Relaxed crystal structures

Hf2N2S (Immm), relaxed in r2SCAN+rVV10:
{"group": "Immm", "cell": {"a": 3.496, "b": 4.121, "c": 11.409}, "sites": [["Hf", "4i", 0, 0, 0.1738], ["N", "4j", 0.5, 0, 0.2791], ["S", "2b", 0, 0.5, 0.5]]}

Zr2N2S (P63/mmc), relaxed in r2SCAN+rVV10:
{"group": "P6_3/mmc", "cell": {"a": 3.609, "c": 12.837}, "sites": [["Zr", "4f", "1/3", "2/3", 0.1024], ["N", "4f", "1/3", "2/3", 0.5678], ["S", "2b", 0, 0, 0.25]]}

Zr2N2S (P63/mmc), relaxed in vdW-DF3-opt2:
{"group": "P6_3/mmc", "cell": {"a": 3.609, "c": 12.803}, "sites": [["Zr", "4f", "1/3", "2/3", 0.1027], ["N", "4f", "1/3", "2/3", 0.5682], ["S", "2b", 0, 0, 0.25]]}

Th2N2S (P-3m1), relaxed in r2SCAN+rVV10:
{"group": "P-3m1", "cell": {"a": 4.007, "c": 6.923}, "sites": [["Th", "2d", "1/3", "2/3", 0.2879], ["N", "2d", "1/3", "2/3", 0.6309], ["S", "1a", 0, 0, 0]]}
